Relaxed structures from a DFT study of an O vacancy near the interface of amorphous SiO2 on amorphous InGaZnO4 (model 2)

They can include metastable forms and reference structures, such as a clean host or a free molecule. Learned potentials proposed many of the starting structures, and made any amorphous part.

A periodic cell (Ga20In20O149Si35Zn20, charge +1, net moment 1 μB), relaxed in r2SCAN:
244
Lattice="11 0 0 0 11 0 0 0 26.7144" pbc="T T T"
O 6.978 1.445 0.103
In 8.411 5.779 0.099
In 0.008 9.033 0.082
O 3.529 9.065 0.122
Zn 9.018 1.152 0.236
O 7.258 3.946 0.51
Zn 10.716 3.517 0.628
O 6.737 6.915 0.743
O 6.796 9.491 0.9
Zn 5.907 0.191 0.998
O 9.747 10.541 0.991
Ga 2.558 10.518 1.126
Zn 2.672 7.565 1.227
O 9.73 7.795 1.281
O 3.967 6.25 1.683
O 4.238 0.043 1.803
O 9.523 2.397 1.777
Zn 2.344 2.549 1.758
O 1.456 9.165 1.813
O 1.008 4.07 2.022
O 9.082 5.315 2.092
O 1.623 0.843 2.167
In 8.488 9.224 2.265
Zn 10.704 6.557 2.364
Zn 10.556 0.728 2.457
In 7.886 3.433 2.58
In 5.726 6.665 2.59
O 1.489 6.832 2.935
O 3.547 3.341 2.956
In 2.845 5.253 3.189
O 6.593 1.986 3.338
O 7.473 7.637 3.456
Ga 4.563 10.26 3.476
O 8.936 10.815 3.535
O 6.747 5.064 3.637
Ga 1.628 8.584 3.644
O 3.531 8.754 3.711
In 0.06 3.617 3.813
Ga 8.488 5.975 3.838
O 6.365 10.182 3.758
Zn 4.814 2.394 4.019
Zn 1.907 0.826 4.277
O 0.152 1.641 4.251
Ga 7.357 0.665 4.421
O 9.134 4.067 4.4
O 4.437 6.261 4.417
O 10.067 6.729 4.419
O 3.852 0.63 4.49
O 0.907 10.011 4.617
O 1.54 4.645 5.079
Zn 6.88 8.678 5.117
Zn 10.075 0.092 5.154
Ga 5.725 5.144 5.328
Ga 3.714 7.718 5.458
O 1.786 7.778 5.544
O 8.618 1.344 5.643
O 4.563 3.643 5.595
O 5.024 9.018 5.966
Ga 2.761 3.616 6.131
In 0.242 6.34 6.119
O 6.644 6.737 6.126
O 8.303 9.572 6.098
O 6.161 0.971 6.23
O 2.351 1.799 6.281
In 9.016 3.246 6.407
O 7.031 4.23 6.411
In 4.289 0.081 6.511
Ga 1.078 9.482 6.463
O 10.973 10.972 6.934
O 3.967 6.677 7.036
O 9.542 5.314 7.122
Zn 7.84 0.39 7.281
Zn 6.128 2.693 7.261
Ga 7.723 5.797 7.328
O 2.68 9.885 7.258
Ga 0.877 1.487 7.412
O 10.869 3.019 7.409
O 10.858 8.32 7.444
Zn 5.56 7.753 7.489
Ga 9.04 8.84 7.575
O 2.79 4.113 7.892
O 8.026 2.275 8.125
O 1.056 6.103 8.185
Ga 2.957 5.946 8.359
O 8.196 7.406 8.366
O 4.401 0.622 8.586
Zn 10.968 4.518 8.64
O 8.36 10.131 8.781
Zn 3.318 2.51 8.872
O 5.381 3.068 8.999
O 1.643 1.444 9.093
O 7.171 5.251 9.076
O 5.407 8.74 9.056
Ga 0.648 7.816 9.227
In 3.527 9.713 9.165
O 2.559 7.757 9.561
Ga 8.584 2.714 9.798
O 4.129 5.745 9.823
Ga 8.699 6.18 9.82
Ga 5.626 4.649 9.913
O 0.491 9.575 10.034
Zn 9.834 10.582 9.993
O 9.483 4.393 10.143
O 9.931 1.515 10.188
O 10.323 7.064 10.252
In 7.034 8.96 10.281
In 5.257 1.338 10.416
Ga 0.667 2.007 10.52
O 3.677 2.643 10.86
O 1.034 3.816 10.856
O 7.332 2.172 11.085
Ga 3.671 7.092 11.127
O 3.485 10.602 11.052
O 7.872 7.135 11.188
O 6.096 10.629 11.318
O 8.736 9.749 11.514
Ga 2.733 3.921 11.67
In 1.56 10.129 11.734
O 5.87 4.753 11.751
Zn 10.583 4.701 11.897
O 5.282 7.867 11.857
O 0.889 1.107 12.097
O 2.949 5.703 12.247
In 9.65 7.954 12.242
O 2.697 8.285 12.298
In 7.672 0.43 12.387
Zn 6.867 3.388 12.654
In 4.408 9.663 12.73
In 6.663 6.427 12.759
O 10.759 6.305 12.882
Zn 1.44 7.078 13.171
O 0.283 9.074 13.304
O 6.203 1.806 13.477
O 2.582 3.437 13.454
O 8.039 4.726 13.53
O 10.316 3.446 13.598
O 2.412 10.528 13.799
O 8.94 0.742 13.885
In 0.95 2.101 13.886
O 8.153 7.581 13.85
O 5.563 10.451 14.227
In 3.428 5.122 14.264
O 5.247 6.265 14.405
Si 9.139 4.069 14.542
Si 1.113 9.882 14.478
Si 5.614 0.978 14.747
O 0.14 0.09 15.005
O 2.152 6.532 15.144
Si 9.504 0.004 15.167
O 4.166 1.575 15.193
Si 8.161 8.123 15.366
O 8.957 9.51 15.375
O 8.271 3.044 15.46
O 9.829 5.002 15.722
Si 5.283 7.26 15.712
O 4.016 8.27 15.683
O 1.627 2.44 15.754
O 6.607 8.136 15.848
O 1.409 8.952 15.761
O 6.577 1.149 16.063
Si 3.165 2.414 16.111
Si 2.495 7.816 16.088
O 3.823 4.008 16.166
O 9.172 0.806 16.529
Si 7.956 1.863 16.511
O 8.896 7.256 16.525
O 5.076 6.218 16.944
Si 9.332 5.806 17.012
Si 4.597 4.76 17.426
O 3.23 1.934 17.651
O 2.475 7.66 17.711
O 5.853 3.889 17.862
O 8.196 5.088 17.912
O 7.931 2.447 18.029
O 10.526 6.046 18.171
O 0.835 0.676 18.308
Si 7.326 3.85 18.516
Si 2.057 1.7 18.722
O 3.602 4.92 18.668
Si 3.561 8.026 18.903
O 1.401 3.106 19.218
O 9.921 9.676 19.228
O 3.518 9.546 19.443
Si 0.018 10.883 19.475
Si 10.589 6.167 19.734
O 2.862 1.065 19.975
O 7.279 3.989 20.12
O 3.14 7.02 20.143
Si 3.694 5.494 20.19
O 10.212 1.008 20.345
O 1.174 10.129 20.35
O 10.028 7.406 20.506
Si 2.735 10.531 20.466
O 0.193 4.989 20.56
Si 9.434 8.959 20.629
Si 1.357 3.788 20.673
O 5.195 5.454 20.737
O 7.855 8.916 20.991
O 2.701 4.578 21.067
Si 6.412 4.585 21.369
O 7.922 0.445 21.716
Si 9.546 0.518 21.75
O 1.058 2.695 21.788
O 10.016 9.916 21.827
O 3.249 10.478 21.969
O 5.773 3.385 22.23
O 7.342 5.561 22.229
O 5.733 9.881 22.232
Si 7.329 9.975 22.169
O 10.072 1.467 22.933
Si 4.49 10.614 22.981
Si 0.492 2.207 23.219
O 4.971 1.123 23.279
O 9.615 5.003 23.372
O 8.849 7.426 23.364
Si 8.265 5.911 23.523
Si 5.293 2.668 23.589
O 7.925 9.772 23.663
O 1.409 1.19 24.076
O 3.909 3.313 24.178
O 0.476 3.489 24.168
O 0.938 6.01 24.264
O 3.998 9.934 24.346
Si 8.908 8.687 24.391
Si 10.776 4.896 24.48
O 6.454 2.866 24.712
O 3.202 7.386 24.767
O 10.348 9.179 24.843
O 7.564 5.663 24.92
Si 2.06 6.395 25.374
O 5.591 8.288 25.448
Si 4.02 8.671 25.357
Si 1.214 1.266 25.703
Si 3.458 3.527 25.72
O 8.164 8.225 25.775
O 2.771 4.98 25.881
O 10.229 4.893 26.023
O 10.783 1.845 26.184
O 2.373 2.382 26.279
Si 6.377 2.917 26.344
O 1.541 10.808 26.294
Si 6.747 8.259 26.548
O 4.772 3.191 26.647
O 1.31 7.155 26.584

A periodic cell (Ga20In20O149Si35Zn20, charge +1, net moment 1 μB), relaxed in r2SCAN:
244
Lattice="11 0 0 0 11 0 0 0 26.7144" pbc="T T T"
O 6.981 1.425 0.059
In 8.435 5.729 0.085
In 0.032 9.033 0.098
O 3.544 9.082 0.071
Zn 9.033 1.151 0.224
O 7.282 3.918 0.499
Zn 10.736 3.511 0.633
O 6.809 6.902 0.761
O 6.784 9.467 0.909
Zn 5.916 0.177 0.976
O 9.758 10.543 0.989
Ga 2.583 10.52 1.143
Zn 2.692 7.571 1.202
O 9.756 7.805 1.296
O 3.993 6.275 1.683
O 4.26 0.035 1.809
O 9.525 2.39 1.763
Zn 2.35 2.557 1.794
O 1.491 9.158 1.811
O 1.01 4.076 2.035
O 9.1 5.307 2.088
O 1.638 0.841 2.188
In 8.5 9.227 2.265
Zn 10.722 6.552 2.366
Zn 10.561 0.738 2.463
In 7.9 3.432 2.584
In 5.752 6.681 2.591
O 1.507 6.839 2.935
O 3.566 3.364 2.965
In 2.867 5.275 3.196
O 6.598 1.996 3.342
O 7.49 7.647 3.468
Ga 4.573 10.274 3.496
O 8.943 10.826 3.533
O 6.758 5.074 3.641
Ga 1.636 8.589 3.65
O 3.535 8.773 3.729
In 0.075 3.638 3.838
Ga 8.501 5.978 3.835
O 6.373 10.19 3.774
Zn 4.824 2.409 4.037
Zn 1.907 0.833 4.292
O 0.152 1.655 4.255
Ga 7.366 0.673 4.42
O 9.137 4.071 4.402
O 4.448 6.283 4.423
O 10.084 6.722 4.417
O 3.856 0.648 4.5
O 0.903 10.019 4.617
O 1.549 4.667 5.09
Zn 6.883 8.686 5.131
Zn 10.072 0.107 5.161
Ga 5.731 5.165 5.334
Ga 3.716 7.739 5.468
O 8.613 1.358 5.648
O 4.566 3.664 5.607
O 1.783 7.793 5.552
O 5.024 9.041 5.978
Ga 2.765 3.636 6.141
In 0.24 6.36 6.135
O 6.636 6.761 6.142
O 8.309 9.589 6.098
O 6.152 1 6.248
O 2.346 1.821 6.288
In 9.005 3.267 6.412
O 7.027 4.255 6.424
In 4.286 0.104 6.528
Ga 1.074 9.501 6.467
O 10.975 10.996 6.937
O 3.956 6.702 7.048
O 9.531 5.341 7.129
Zn 7.826 0.417 7.287
Zn 6.11 2.724 7.282
Ga 7.713 5.821 7.347
O 2.674 9.907 7.263
Ga 0.871 1.516 7.419
O 10.858 3.047 7.415
Zn 5.546 7.779 7.506
O 10.852 8.347 7.458
Ga 9.031 8.863 7.584
O 2.776 4.14 7.899
O 8.011 2.307 8.126
O 1.042 6.132 8.206
Ga 2.94 5.972 8.367
O 8.177 7.437 8.383
O 4.375 0.658 8.602
Zn 10.95 4.547 8.654
O 8.35 10.161 8.781
Zn 3.295 2.55 8.9
O 5.354 3.102 9.019
O 1.619 1.484 9.11
O 7.147 5.283 9.096
O 5.386 8.779 9.064
Ga 0.63 7.853 9.249
In 3.501 9.75 9.18
O 2.54 7.797 9.578
Ga 8.559 2.76 9.798
O 4.101 5.78 9.835
Ga 8.674 6.218 9.846
Ga 5.597 4.686 9.935
O 0.492 9.622 10.045
Zn 9.83 10.612 9.986
O 9.462 4.433 10.15
O 9.897 1.549 10.2
O 10.294 7.116 10.271
In 7.019 8.989 10.284
In 5.219 1.369 10.442
Ga 0.633 2.05 10.53
O 3.651 2.693 10.895
O 1.001 3.861 10.86
O 7.303 2.222 11.076
Ga 3.638 7.13 11.138
O 3.464 10.658 11.064
O 7.838 7.166 11.215
O 6.085 10.657 11.324
O 8.726 9.782 11.508
Ga 2.688 3.964 11.7
O 5.818 4.8 11.775
In 1.537 10.187 11.761
Zn 10.552 4.738 11.918
O 5.252 7.897 11.861
O 0.848 1.161 12.113
In 7.687 0.484 12.347
O 2.909 5.755 12.259
In 9.602 7.989 12.279
O 2.673 8.341 12.315
Zn 6.813 3.421 12.658
In 4.399 9.7 12.715
In 6.617 6.468 12.8
O 10.73 6.347 12.897
Zn 1.389 7.164 13.182
O 0.246 9.108 13.34
O 6.195 1.796 13.433
O 2.471 3.528 13.49
O 7.97 4.774 13.525
O 10.232 3.481 13.59
O 2.349 10.595 13.817
O 8.889 0.764 13.899
In 0.866 2.153 13.91
O 8.102 7.633 13.885
In 3.349 5.211 14.287
O 5.463 10.476 14.265
Si 9.059 4.108 14.547
O 5.162 6.362 14.452
Si 1.056 9.953 14.504
Si 5.566 1.018 14.717
O 0.07 0.146 15.031
O 4.141 1.719 15.075
Si 9.433 0.047 15.198
O 2.101 6.631 15.196
O 8.172 3.059 15.419
Si 8.137 8.145 15.419
O 8.904 9.552 15.423
O 9.74 5.012 15.727
O 1.58 2.422 15.781
Si 5.232 7.321 15.787
O 3.969 8.342 15.839
O 1.368 9.058 15.81
O 6.581 8.157 15.914
O 6.495 1.183 16.056
Si 3.133 2.459 16.063
Si 2.429 7.908 16.14
O 3.694 4.085 16.179
O 9.092 0.866 16.55
Si 7.865 1.916 16.51
O 8.92 7.284 16.54
Si 9.241 5.793 17.048
O 5.004 6.276 17.011
Si 4.462 4.829 17.45
O 3.299 1.859 17.559
O 7.897 5.153 17.715
O 2.292 7.766 17.78
O 5.64 3.868 17.905
O 7.806 2.528 18.016
O 1.066 0.345 18.198
O 10.34 5.828 18.256
Si 7.155 3.929 18.471
Si 2.156 1.523 18.625
O 3.444 5.069 18.659
O 1.469 2.852 19.203
Si 2.708 8.226 19.238
O 10.162 9.361 19.226
Si 0.305 10.49 19.345
O 3.961 9.263 19.447
O 3.026 0.848 19.834
Si 10.062 5.672 19.878
O 1.678 9.519 19.937
O 7.1 4.098 20.075
Si 3.544 5.532 20.211
O 2.83 7.01 20.259
O 10.801 0.613 20.387
Si 3.179 10.371 20.359
O 0.145 4.664 20.541
Si 1.364 3.618 20.633
O 10.214 7.146 20.592
Si 9.641 8.641 20.664
O 5.053 5.598 20.762
O 2.686 4.465 21.03
O 8.044 8.767 20.976
Si 6.29 4.7 21.353
O 8.298 0.276 21.496
Si 9.91 0.226 21.712
O 1.272 2.496 21.776
O 10.311 9.617 21.816
O 3.438 10.385 21.909
Si 7.547 9.92 22.057
O 5.941 9.968 22.13
O 5.677 3.478 22.217
O 7.252 5.619 22.247
O 10.303 1.228 22.892
Si 4.681 10.601 22.948
O 5.034 1.142 23.22
Si 0.638 2.11 23.194
O 9.559 4.972 23.359
O 8.865 7.405 23.386
Si 8.232 5.909 23.521
Si 5.282 2.701 23.568
O 8.084 9.799 23.584
O 1.565 1.195 24.145
O 0.44 3.436 24.054
O 3.886 3.268 24.198
O 0.93 5.956 24.252
O 4.176 9.886 24.285
Si 10.758 4.839 24.425
Si 8.97 8.678 24.386
O 6.452 2.89 24.686
O 3.178 7.398 24.726
O 10.418 9.133 24.847
O 7.545 5.681 24.931
Si 2.05 6.386 25.348
Si 4.055 8.64 25.329
O 5.6 8.18 25.473
Si 1.254 1.276 25.746
Si 3.47 3.531 25.741
O 8.178 8.29 25.761
O 2.798 4.992 25.87
O 10.231 4.829 25.981
O 10.807 1.846 26.173
O 2.382 2.41 26.343
Si 6.39 2.909 26.322
O 1.556 10.813 26.33
O 4.795 3.197 26.649
O 1.32 7.142 26.572
Si 6.775 8.235 26.551

A periodic cell (Ga20In20O149Si35Zn20, charge +2), relaxed in HSE06:
244
Lattice="11 0 0 0 11 0 0 0 26.7144" pbc="T T T"
O 3.52 9.025 0.026
O 6.973 1.366 0.078
In 8.425 5.647 0.096
In 0.027 8.995 0.055
Zn 9.037 1.105 0.204
O 7.272 3.864 0.524
Zn 10.74 3.457 0.631
O 6.842 6.857 0.752
Zn 5.896 0.086 0.93
O 6.788 9.398 0.907
O 9.773 10.499 0.957
Ga 2.57 10.489 1.112
Zn 2.691 7.533 1.178
O 9.777 7.782 1.273
O 9.506 2.345 1.729
O 4.027 6.278 1.711
Zn 2.341 2.549 1.807
O 1.493 9.126 1.784
O 4.252 10.965 1.788
O 0.989 4.046 2.036
O 9.108 5.281 2.082
O 1.65 0.817 2.157
In 8.531 9.197 2.233
Zn 10.753 6.532 2.341
Zn 10.578 0.723 2.432
In 7.939 3.411 2.603
In 5.791 6.666 2.59
O 1.537 6.824 2.931
O 3.534 3.357 3.01
In 2.913 5.287 3.216
O 6.625 2.013 3.365
O 7.515 7.64 3.453
Ga 4.578 10.269 3.494
O 8.961 10.796 3.502
Ga 1.663 8.581 3.635
O 6.793 5.08 3.655
O 3.548 8.77 3.744
Ga 8.533 5.973 3.819
O 6.377 10.194 3.779
In 0.122 3.637 3.868
Zn 4.842 2.411 4.048
O 0.171 1.65 4.219
Zn 1.925 0.819 4.276
Ga 7.408 0.657 4.37
O 9.178 4.059 4.395
O 4.476 6.289 4.441
O 10.115 6.698 4.405
O 3.878 0.639 4.506
O 0.932 10.006 4.606
Zn 10.093 0.115 5.139
O 1.573 4.684 5.095
Zn 6.904 8.689 5.123
Ga 5.771 5.181 5.339
Ga 3.735 7.742 5.478
O 8.616 1.361 5.621
O 4.606 3.686 5.607
O 1.803 7.798 5.556
O 5.039 9.045 5.984
Ga 2.803 3.649 6.118
In 0.269 6.383 6.127
O 8.336 9.59 6.085
O 2.352 1.851 6.248
O 6.648 6.778 6.164
O 6.15 1.016 6.295
In 9.004 3.275 6.394
O 7.061 4.281 6.443
In 4.318 0.095 6.534
Ga 1.114 9.521 6.46
O 0.015 0.019 6.908
O 9.551 5.386 7.129
O 3.957 6.741 7.088
Zn 7.838 0.435 7.258
Zn 6.135 2.744 7.296
O 2.706 9.922 7.281
Ga 0.883 1.559 7.375
O 10.858 3.083 7.373
Ga 7.734 5.853 7.357
Zn 5.545 7.81 7.523
O 10.893 8.375 7.467
Ga 9.079 8.882 7.56
O 2.826 4.142 7.875
O 8.036 2.335 8.121
O 1.073 6.164 8.225
Ga 2.956 5.947 8.371
O 8.206 7.486 8.395
O 4.387 0.679 8.628
Zn 10.918 4.595 8.614
O 8.411 10.194 8.751
Zn 3.327 2.556 8.889
O 1.632 1.539 9.058
O 5.418 3.117 9.062
O 7.126 5.37 9.106
O 5.408 8.819 9.09
In 3.514 9.787 9.202
Ga 0.65 7.886 9.268
O 2.558 7.853 9.657
Ga 8.58 2.777 9.792
Ga 5.601 4.722 9.943
O 4.045 5.745 9.896
Ga 8.675 6.26 9.86
Zn 9.9 10.662 9.954
O 9.937 1.596 10.143
O 0.539 9.648 10.069
O 9.449 4.47 10.152
In 7.115 9.065 10.18
O 10.294 7.162 10.28
In 5.235 1.396 10.454
Ga 0.662 2.115 10.473
O 1.026 3.917 10.842
O 3.674 2.733 10.886
O 7.372 2.206 11.114
O 3.474 10.688 11.1
Ga 3.579 7.173 11.17
O 7.832 7.233 11.222
O 6.119 10.666 11.306
O 8.761 9.838 11.468
Ga 2.72 4.042 11.648
O 5.885 4.818 11.787
In 1.546 10.239 11.809
Zn 10.583 4.739 11.941
O 5.2 7.857 11.885
O 0.847 1.203 12.023
O 2.861 5.825 12.294
In 9.592 8.025 12.257
In 7.72 0.48 12.358
O 2.665 8.458 12.436
In 4.522 9.704 12.626
Zn 6.846 3.42 12.671
In 6.59 6.499 12.776
O 10.704 6.38 12.904
Zn 1.371 7.2 13.196
O 0.147 9.188 13.304
O 6.191 1.797 13.425
O 2.564 3.556 13.434
O 10.335 3.323 13.552
O 8.04 4.625 13.661
In 1.116 2.056 13.874
O 8.037 7.603 13.905
O 1.972 10.944 13.964
O 8.291 0.108 14.219
In 3.34 5.211 14.305
O 5.303 10.522 14.29
Si 9.176 3.881 14.54
O 5.147 6.349 14.487
Si 0.794 10.038 14.548
Si 5.5 1.059 14.694
O 4.067 1.768 15.008
O 10.724 0.074 15.19
O 2.068 6.613 15.187
O 8.438 2.768 15.466
Si 8.021 7.954 15.473
Si 9.162 10.716 15.463
Si 5.111 7.405 15.741
O 3.872 8.441 15.66
O 1.25 9.032 15.723
O 1.63 2.612 15.776
O 9.914 4.755 15.751
O 9.034 9.142 15.814
O 6.481 8.196 15.922
Si 2.371 7.951 16.045
O 6.315 1.353 16.096
Si 3.173 2.505 16.095
O 3.904 4.063 16.243
O 8.499 6.785 16.512
Si 7.783 1.803 16.572
O 8.729 0.522 16.8
Si 9.534 5.688 16.95
O 4.718 6.48 17.026
Si 4.676 4.927 17.418
O 3.278 1.776 17.539
O 6.22 4.506 17.613
O 2.293 7.848 17.685
O 7.777 2.539 18.044
O 10.743 6.09 17.972
O 1.048 0.207 18.143
O 8.753 4.981 18.428
Si 2.103 1.418 18.563
Si 7.359 3.965 18.604
O 3.834 4.767 18.762
O 1.354 2.74 19.092
Si 2.775 8.203 19.139
O 10.175 9.18 19.141
Si 0.314 10.321 19.288
Si 10.094 5.636 19.404
O 3.99 9.257 19.425
O 2.946 0.793 19.812
O 1.7 9.411 19.896
O 6.983 4.097 20.135
O 2.904 6.916 20.053
O 10.808 4.474 20.212
Si 3.523 5.417 20.209
O 9.732 6.896 20.317
Si 3.163 10.326 20.342
O 10.823 0.417 20.354
Si 1.141 3.543 20.478
Si 9.484 8.499 20.518
O 2.364 4.523 20.846
O 7.914 8.715 20.86
O 4.888 5.473 21.043
O 8.315 0.175 21.391
Si 6.205 4.624 21.481
Si 9.912 0.025 21.658
O 1.043 2.512 21.687
O 10.23 9.383 21.691
O 3.415 10.366 21.886
Si 7.506 9.869 21.982
O 5.909 9.948 22.076
O 5.717 3.309 22.255
O 7.197 5.558 22.296
O 10.331 0.983 22.858
Si 4.657 10.528 22.939
Si 0.553 2.019 23.144
O 5.016 1.042 23.309
O 9.542 4.984 23.34
O 8.796 7.386 23.336
Si 8.207 5.888 23.536
O 8.085 9.771 23.492
Si 5.292 2.595 23.63
O 0.258 3.318 24
O 1.569 1.203 24.093
O 3.91 3.223 24.211
O 0.951 5.811 24.245
O 4.159 9.748 24.226
Si 8.943 8.654 24.339
Si 10.717 4.764 24.415
O 6.464 2.821 24.725
O 3.174 7.298 24.702
O 10.398 9.074 24.801
O 7.549 5.66 24.95
Si 2.049 6.299 25.34
Si 4.042 8.541 25.308
O 5.583 8.097 25.483
Si 1.265 1.247 25.706
O 8.147 8.307 25.711
Si 3.484 3.479 25.752
O 2.819 4.934 25.89
O 10.205 4.767 25.966
O 10.823 1.799 26.155
O 2.387 2.367 26.321
O 1.573 10.781 26.276
Si 6.389 2.845 26.361
O 1.317 7.082 26.542
Si 6.776 8.18 26.537
O 4.795 3.134 26.667

A periodic cell (Ga20In20O149Si35Zn20, charge +1, net moment 1 μB), relaxed in HSE06:
244
Lattice="11 0 0 0 11 0 0 0 26.7144" pbc="T T T"
In 8.333 5.663 0.042
O 6.938 1.375 0.081
In 0.017 9.041 0.1
O 3.545 9.091 0.1
Zn 8.994 1.132 0.205
O 7.222 3.868 0.485
Zn 10.685 3.508 0.627
O 6.731 6.859 0.726
Zn 5.878 0.088 0.942
O 6.83 9.43 0.912
O 9.752 10.551 0.986
Ga 2.553 10.552 1.11
Zn 2.704 7.595 1.225
O 9.802 7.858 1.361
O 9.472 2.384 1.734
Zn 2.313 2.601 1.747
O 3.996 6.286 1.712
O 4.237 0.029 1.807
O 1.489 9.186 1.807
O 0.952 4.089 2.03
O 9.04 5.319 2.043
O 1.63 0.876 2.149
Zn 10.735 6.52 2.332
In 8.527 9.232 2.277
Zn 10.547 0.764 2.433
In 7.889 3.429 2.585
In 5.757 6.673 2.598
O 1.516 6.848 2.938
O 3.51 3.377 2.966
In 2.881 5.299 3.215
O 6.593 2.026 3.378
O 7.482 7.647 3.456
Ga 4.556 10.286 3.493
O 8.928 10.826 3.535
O 6.759 5.08 3.645
Ga 1.638 8.601 3.639
O 3.531 8.782 3.741
Ga 8.501 5.98 3.799
O 6.352 10.203 3.782
In 0.091 3.647 3.857
Zn 4.796 2.425 4.019
O 0.153 1.664 4.222
Zn 1.903 0.835 4.264
Ga 7.357 0.678 4.412
O 9.145 4.057 4.371
O 4.454 6.293 4.428
O 10.092 6.681 4.394
O 3.849 0.651 4.51
O 0.913 10.023 4.612
Zn 10.082 0.126 5.144
O 1.55 4.675 5.095
Zn 6.878 8.693 5.125
Ga 5.738 5.167 5.335
Ga 3.714 7.744 5.469
O 1.781 7.803 5.548
O 8.606 1.353 5.64
O 4.56 3.687 5.586
O 5.024 9.036 5.988
Ga 2.773 3.649 6.146
In 0.25 6.371 6.11
O 8.301 9.578 6.113
O 6.633 6.742 6.151
O 6.152 0.986 6.267
O 2.345 1.844 6.285
In 8.998 3.256 6.383
O 7.039 4.241 6.419
In 4.297 0.093 6.528
Ga 1.089 9.509 6.463
O 10.993 0.002 6.917
O 3.944 6.711 7.046
O 9.539 5.332 7.088
Zn 7.842 0.394 7.278
Zn 6.149 2.707 7.289
Ga 7.727 5.808 7.336
O 2.687 9.91 7.272
Ga 0.875 1.523 7.408
O 10.846 3.037 7.375
Zn 5.542 7.765 7.508
O 10.865 8.352 7.45
Ga 9.044 8.848 7.582
O 2.808 4.142 7.904
O 8.046 2.287 8.131
O 1.041 6.119 8.175
Ga 2.946 5.975 8.37
O 8.206 7.411 8.362
O 4.391 0.637 8.607
Zn 10.905 4.556 8.581
O 8.366 10.132 8.79
Zn 3.311 2.532 8.89
O 5.397 3.087 9.026
O 1.62 1.494 9.094
O 7.168 5.279 9.086
O 5.405 8.754 9.081
Ga 0.638 7.836 9.232
In 3.528 9.723 9.176
O 2.547 7.76 9.555
Ga 8.596 2.721 9.804
O 4.143 5.774 9.822
Ga 8.684 6.212 9.835
Ga 5.631 4.675 9.932
Zn 9.833 10.588 10.01
O 9.482 4.412 10.129
O 0.493 9.59 10.056
O 9.932 1.522 10.221
O 10.3 7.103 10.252
In 7.037 8.997 10.282
In 5.273 1.364 10.41
Ga 0.668 2 10.552
O 3.696 2.651 10.871
O 1.029 3.789 10.937
O 7.348 2.191 11.098
Ga 3.663 7.092 11.134
O 3.462 10.579 11.064
O 7.846 7.164 11.198
O 6.097 10.661 11.308
O 8.719 9.76 11.525
Ga 2.732 3.9 11.699
O 5.892 4.777 11.772
In 1.549 10.113 11.763
Zn 10.56 4.695 11.908
O 5.253 7.869 11.899
O 0.907 1.1 12.132
O 2.962 5.686 12.247
In 9.617 7.968 12.259
O 2.67 8.27 12.281
In 7.669 0.448 12.39
Zn 6.889 3.405 12.676
In 4.389 9.664 12.725
In 6.645 6.453 12.783
O 10.718 6.319 12.857
Zn 1.415 7.053 13.133
O 0.269 9.06 13.324
O 6.224 1.805 13.479
O 2.611 3.434 13.483
O 10.314 3.46 13.632
O 8.038 4.732 13.586
O 2.412 10.466 13.828
O 8.93 0.677 13.9
In 0.944 2.13 13.896
O 8.111 7.596 13.868
O 5.521 10.463 14.216
In 3.461 5.122 14.252
O 5.235 6.283 14.463
Si 1.1 9.854 14.502
Si 9.149 4.084 14.592
Si 5.613 0.982 14.739
O 0.139 0.064 15.029
O 2.135 6.512 15.061
O 4.18 1.61 15.179
Si 9.503 10.961 15.184
Si 8.124 8.112 15.394
O 8.975 9.464 15.412
O 8.305 3.023 15.485
O 1.639 2.456 15.748
O 9.845 5.012 15.765
Si 5.266 7.267 15.776
O 3.966 8.235 15.794
O 1.383 8.915 15.794
O 6.565 8.181 15.862
O 6.581 1.132 16.049
Si 3.177 2.443 16.095
Si 2.441 7.746 16.052
O 3.846 4.034 16.173
O 9.165 0.764 16.538
Si 7.962 1.833 16.511
O 8.797 7.206 16.547
O 5.088 6.245 17.024
Si 9.363 5.814 17.072
Si 4.649 4.754 17.435
O 3.244 1.946 17.624
O 2.338 7.365 17.647
O 5.922 3.898 17.824
O 7.932 2.388 18.032
O 8.281 5.026 17.968
O 10.553 6.178 18.164
O 0.813 0.765 18.394
Si 7.378 3.807 18.522
Si 2.124 1.705 18.739
O 3.668 4.847 18.698
Si 2.405 7.802 19.168
O 1.509 3.101 19.279
O 9.994 9.78 19.279
O 2.73 9.321 19.457
Si 10.896 0.123 19.57
Si 10.955 6.471 19.674
O 3.03 0.948 19.859
O 7.287 3.883 20.122
Si 3.791 5.376 20.219
O 3.201 6.896 20.194
O 9.911 1.172 20.32
O 0.407 5.167 20.476
O 10.114 7.528 20.531
Si 2.563 10.568 20.53
Si 1.398 3.861 20.689
O 5.285 5.443 20.735
Si 9.456 9.034 20.65
O 0.982 10.665 20.704
O 7.868 8.957 20.978
O 2.829 4.473 21.128
Si 6.475 4.533 21.364
O 7.785 0.485 21.83
Si 9.396 0.636 21.776
O 0.964 2.788 21.782
O 9.905 10.051 21.859
O 3.291 10.342 21.906
O 5.79 3.37 22.234
O 7.414 5.515 22.189
Si 7.33 9.948 22.205
O 5.74 9.793 22.263
O 9.982 1.58 22.933
Si 4.497 10.56 22.95
O 4.922 1.092 23.189
Si 0.432 2.256 23.211
O 9.658 4.994 23.374
O 8.867 7.401 23.365
Si 8.299 5.882 23.493
Si 5.277 2.619 23.555
O 7.918 9.72 23.698
O 1.331 1.191 24.034
O 3.902 3.272 24.149
O 0.502 3.502 24.206
O 0.958 6.02 24.279
O 3.996 9.923 24.329
Si 8.918 8.644 24.407
Si 10.797 4.91 24.497
O 6.424 2.773 24.695
O 3.233 7.381 24.766
O 7.549 5.607 24.858
O 10.347 9.144 24.869
Si 2.091 6.394 25.377
Si 4.039 8.671 25.35
O 5.611 8.3 25.459
Si 1.184 1.275 25.667
Si 3.448 3.506 25.682
O 8.185 8.144 25.785
O 2.809 4.975 25.855
O 10.219 4.908 26.025
O 10.761 1.844 26.168
O 2.341 2.391 26.239
Si 6.34 2.838 26.323
O 1.54 10.83 26.273
O 4.745 3.14 26.619
O 1.351 7.151 26.589
Si 6.769 8.211 26.55
